Relaxed surfaces of Mo15Se19 (R-3c)

Miller indices refer to the conventional cell with roughly a = 9.5 Å, c = 58.8 Å. A slab's termination, or an adsorbate's site, needn't be the most stable one. Unless it was free, the lattice is the bulk crystal's, which may come from another functional.

A (10-14) slab with S added as an adsorbate (Mo60SSe76), relaxed in r2SCAN with the first 68 atoms held:
137
Lattice="9.6474 0 0 0 22.6414 0 0 0 28.2091" pbc="T T F"
Se 6.334 1.132 5.911
Se 3.314 12.453 5.911
Se 1.655 5.805 6.622
Se 7.992 17.125 6.622
Mo 4.157 1.801 6.921
Mo 5.49 13.121 6.921
Se 4.708 4.219 7.03
Se 6.346 10.568 6.995
Se 4.94 15.54 7.03
Se 3.301 21.889 6.995
Se 8.375 4.003 7.314
Se 1.273 15.323 7.314
Mo 9.031 6.457 7.483
Mo 0.616 17.778 7.483
Se 9.582 8.899 7.576
Se 0.065 20.22 7.576
Se 1.845 2.256 7.939
Se 3.518 8.711 7.911
Se 7.802 13.577 7.939
Se 6.129 20.032 7.911
Mo 4.048 11.213 8.049
Mo 5.599 22.534 8.049
Mo 6.314 2.488 8.125
Mo 3.334 13.809 8.125
Se 6.678 6.91 8.405
Se 2.97 18.231 8.405
Mo 0.91 4.585 8.739
Mo 8.738 15.906 8.739
Mo 1.505 7.277 8.768
Mo 8.143 18.598 8.768
Mo 3.291 0.544 9.232
Se 7.81 0.531 9.2
Mo 3.997 3.155 9.215
Se 1.837 11.852 9.2
Mo 6.357 11.865 9.232
Mo 5.65 14.476 9.215
Mo 5.672 9.222 9.255
Mo 3.975 20.543 9.255
Mo 8.129 5.159 9.643
Mo 1.519 16.479 9.643
Mo 8.741 7.815 9.718
Mo 0.907 19.136 9.718
Se 2.963 5.505 9.946
Se 6.684 16.826 9.946
Mo 3.271 9.804 10.263
Mo 6.377 21.125 10.263
Mo 5.613 1.226 10.38
Se 7.804 10.149 10.448
Mo 4.034 12.547 10.38
Se 1.844 21.47 10.448
Se 6.135 3.688 10.518
Se 3.512 15.009 10.518
Se 9.646 3.436 10.791
Se 0.001 14.756 10.791
Mo 0.6 5.863 11.074
Se 1.271 8.328 11.113
Mo 9.048 17.184 11.074
Se 8.377 19.648 11.113
Se 4.81 8.089 11.325
Se 4.838 19.41 11.325
Se 3.354 1.807 11.482
Mo 5.488 10.537 11.54
Se 6.293 13.127 11.482
Mo 4.159 21.857 11.54
Se 7.92 6.598 11.821
Se 1.727 17.919 11.821
Se 3.116 11.292 12.374
Se 6.531 22.613 12.374
Se 1.702 5.224 13.341
Se 7.924 16.539 13.326
Se 6.548 9.92 13.89
Se 3.094 21.233 13.891
Se 8.168 3.389 14.231
Mo 8.978 5.985 14.169
Mo 0.639 17.298 14.17
Se 1.487 14.747 14.252
Se 0.014 8.428 14.38
Se 9.609 19.738 14.367
Se 3.554 8.201 14.611
Se 6.074 19.481 14.615
Mo 5.425 21.955 14.649
Mo 4.221 10.669 14.657
Se 4.806 1.739 14.917
Se 4.82 13.106 14.95
Se 1.302 1.505 15.197
Se 8.339 12.833 15.192
Mo 0.78 3.968 15.335
Se 6.665 6.376 15.264
Mo 8.855 15.319 15.347
Se 2.964 17.671 15.262
Mo 1.546 6.717 15.454
Mo 8.105 18.008 15.459
Se 1.861 11.059 15.749
Se 7.774 22.319 15.785
Mo 5.733 8.72 16
Mo 3.911 20.017 15.997
Mo 3.292 0.019 16.072
Mo 6.345 11.366 16.057
Mo 0.825 18.622 16.415
Mo 8.811 2.04 16.495
Se 2.976 4.664 16.515
Mo 8.104 4.653 16.478
Mo 8.804 7.295 16.456
Mo 0.832 13.437 16.47
Mo 1.524 15.982 16.538
Se 6.672 16.007 16.579
Mo 5.71 0.605 16.982
Mo 3.323 9.262 16.953
Mo 3.91 11.938 16.998
Mo 6.312 20.562 16.962
Se 7.812 9.629 17.304
Se 1.824 20.911 17.319
Mo 1.472 2.713 17.591
Mo 8.212 14.047 17.568
Mo 0.766 5.305 17.663
Mo 8.906 16.626 17.718
Se 6.656 2.939 17.766
Se 1.309 7.812 17.806
Se 2.98 14.294 17.755
Se 8.32 19.094 17.806
Se 4.898 7.657 18.15
Se 4.733 18.934 18.149
Mo 5.461 10.103 18.215
Mo 4.184 21.376 18.234
Se 3.532 1.189 18.4
Se 6.081 12.588 18.372
Se 9.506 0.987 18.688
Se 8.112 5.957 18.711
Se 0.157 12.414 18.662
Mo 8.964 3.406 18.792
Se 1.548 17.185 18.803
Se 3.184 10.724 19.105
Se 6.45 22.028 19.109
Mo 0.993 14.715 19.364
Se 1.492 4.066 19.806
Se 8.237 15.325 19.79
S 1.749 14.365 21.298

A (10-14) slab with S added as an adsorbate (Mo60SSe76), relaxed in r2SCAN with the first 68 atoms held:
137
Lattice="9.6474 0 0 0 22.6414 0 0 0 28.2091" pbc="T T F"
Se 6.334 1.132 5.911
Se 3.314 12.453 5.911
Se 1.655 5.805 6.622
Se 7.992 17.125 6.622
Mo 4.157 1.801 6.921
Mo 5.49 13.121 6.921
Se 4.708 4.219 7.03
Se 6.346 10.568 6.995
Se 4.94 15.54 7.03
Se 3.301 21.889 6.995
Se 8.375 4.003 7.314
Se 1.273 15.323 7.314
Mo 9.031 6.457 7.483
Mo 0.616 17.778 7.483
Se 9.582 8.899 7.576
Se 0.065 20.22 7.576
Se 1.845 2.256 7.939
Se 3.518 8.711 7.911
Se 7.802 13.577 7.939
Se 6.129 20.032 7.911
Mo 4.048 11.213 8.049
Mo 5.599 22.534 8.049
Mo 6.314 2.488 8.125
Mo 3.334 13.809 8.125
Se 6.678 6.91 8.405
Se 2.97 18.231 8.405
Mo 0.91 4.585 8.739
Mo 8.738 15.906 8.739
Mo 1.505 7.277 8.768
Mo 8.143 18.598 8.768
Mo 3.291 0.544 9.232
Se 7.81 0.531 9.2
Mo 3.997 3.155 9.215
Se 1.837 11.852 9.2
Mo 6.357 11.865 9.232
Mo 5.65 14.476 9.215
Mo 5.672 9.222 9.255
Mo 3.975 20.543 9.255
Mo 8.129 5.159 9.643
Mo 1.519 16.479 9.643
Mo 8.741 7.815 9.718
Mo 0.907 19.136 9.718
Se 2.963 5.505 9.946
Se 6.684 16.826 9.946
Mo 3.271 9.804 10.263
Mo 6.377 21.125 10.263
Mo 5.613 1.226 10.38
Se 7.804 10.149 10.448
Mo 4.034 12.547 10.38
Se 1.844 21.47 10.448
Se 6.135 3.688 10.518
Se 3.512 15.009 10.518
Se 9.646 3.436 10.791
Se 0.001 14.756 10.791
Mo 0.6 5.863 11.074
Se 1.271 8.328 11.113
Mo 9.048 17.184 11.074
Se 8.377 19.648 11.113
Se 4.81 8.089 11.325
Se 4.838 19.41 11.325
Se 3.354 1.807 11.482
Mo 5.488 10.537 11.54
Se 6.293 13.127 11.482
Mo 4.159 21.857 11.54
Se 7.92 6.598 11.821
Se 1.727 17.919 11.821
Se 3.116 11.292 12.374
Se 6.531 22.613 12.374
Se 1.703 5.226 13.338
Se 7.946 16.532 13.345
Se 6.539 9.917 13.891
Se 3.101 21.235 13.893
Se 8.174 3.393 14.232
Mo 8.976 5.982 14.173
Se 1.478 14.694 14.236
Mo 0.661 17.296 14.172
Se 0.009 8.434 14.389
Se 9.644 19.735 14.375
Se 3.548 8.193 14.604
Mo 4.215 10.654 14.627
Se 6.095 19.493 14.611
Mo 5.431 21.963 14.648
Se 4.817 1.756 14.915
Se 4.773 13.1 14.946
Se 1.309 1.512 15.196
Se 8.302 12.848 15.241
Mo 0.786 3.973 15.332
Se 6.664 6.373 15.264
Se 2.989 17.673 15.257
Mo 1.544 6.716 15.449
Mo 8.882 15.315 15.37
Mo 8.129 18.023 15.472
Se 1.856 11.007 15.746
Se 7.788 22.338 15.774
Mo 5.717 8.702 16.001
Mo 3.922 20.028 15.999
Mo 3.303 0.034 16.064
Mo 6.305 11.349 16.057
Mo 0.836 13.317 16.438
Mo 8.819 2.046 16.499
Se 2.981 4.674 16.512
Mo 8.11 4.659 16.48
Mo 8.798 7.301 16.458
Mo 1.565 15.968 16.488
Mo 0.849 18.608 16.454
Se 6.689 16.015 16.572
Mo 5.734 0.623 16.97
Mo 3.323 9.248 16.96
Mo 3.852 11.966 16.992
Mo 6.322 20.577 16.952
Se 7.785 9.624 17.309
Se 1.852 20.927 17.307
Mo 1.483 2.719 17.589
Mo 8.196 14.044 17.608
Mo 0.77 5.31 17.664
Mo 8.927 16.668 17.701
Se 6.665 2.95 17.772
Se 1.303 7.814 17.806
Se 2.882 14.226 17.835
Se 8.361 19.162 17.811
Se 4.759 18.952 18.149
Se 4.9 7.637 18.153
Mo 5.435 10.086 18.219
Mo 4.203 21.392 18.231
Se 3.543 1.204 18.389
Se 6.055 12.559 18.371
Se 0.141 12.314 18.643
Se 9.523 0.99 18.69
Se 8.119 5.958 18.716
Se 1.599 17.292 18.697
Mo 8.975 3.406 18.796
Mo 0.663 14.764 18.954
Se 3.175 10.728 19.113
Se 6.467 22.057 19.098
Se 1.503 4.072 19.805
Se 7.892 15.495 19.759
S 0.021 14.975 21.15
